Relaxed point defects in Ta3W (Immm)

Each is one defect in a periodic cell, named by the atoms that it adds and removes. Nearby atoms may have rearranged, and its site needn't be the most stable one. Unless it was free, the lattice is the bulk crystal's, which may come from another functional.

V in place of one Ta atom (Ta35VW12, net moment 0.9 μB), relaxed in r2SCAN:
48
Lattice="-9.7727 0 0 -3.2576 -9.2449 0 0 -4.6225 9.2633" pbc="T T T"
Ta -13.012 -9.246 0.021
Ta -9.791 -9.243 0.021
W -11.401 -6.938 0.001
W -8.147 -6.934 0.005
W -4.884 -6.937 0.005
Ta -9.773 -4.623 0.007
Ta -6.516 -4.616 0.004
Ta -3.257 -4.628 0.005
W -8.144 -2.307 0.003
W -4.889 -2.308 0.005
W -1.626 -2.312 0.003
Ta -3.258 0.001 -0.001
Ta -9.798 -6.964 2.231
Ta -3.233 -6.968 2.231
Ta -6.515 -6.935 2.234
Ta -9.747 -2.281 2.231
Ta -6.54 -2.277 2.232
Ta -3.257 -2.311 2.233
V -11.401 -9.246 2.422
Ta -8.152 -9.243 2.4
Ta -4.878 -9.246 2.401
Ta -8.146 -4.618 2.402
Ta -4.887 -4.622 2.403
Ta -1.626 -4.626 2.402
Ta -8.147 -11.552 4.629
Ta -11.402 -11.546 4.626
W -9.789 -9.244 4.602
W -6.515 -9.245 4.629
W -3.241 -9.246 4.603
Ta -11.402 -6.944 4.626
Ta -8.148 -6.936 4.629
Ta -4.881 -6.938 4.629
W -9.773 -4.622 4.627
W -6.515 -4.619 4.628
W -3.257 -4.626 4.628
Ta -1.626 -2.309 4.629
Ta -11.401 -9.244 6.855
Ta -8.147 -9.246 6.861
Ta -4.884 -9.246 6.862
Ta -8.144 -4.623 6.866
Ta -4.888 -4.622 6.865
Ta -1.627 -4.622 6.866
Ta -9.773 -11.556 7.029
Ta -6.515 -11.555 7.031
Ta -3.258 -11.556 7.029
Ta -9.774 -6.933 7.029
Ta -6.514 -6.933 7.033
Ta -3.258 -6.934 7.028
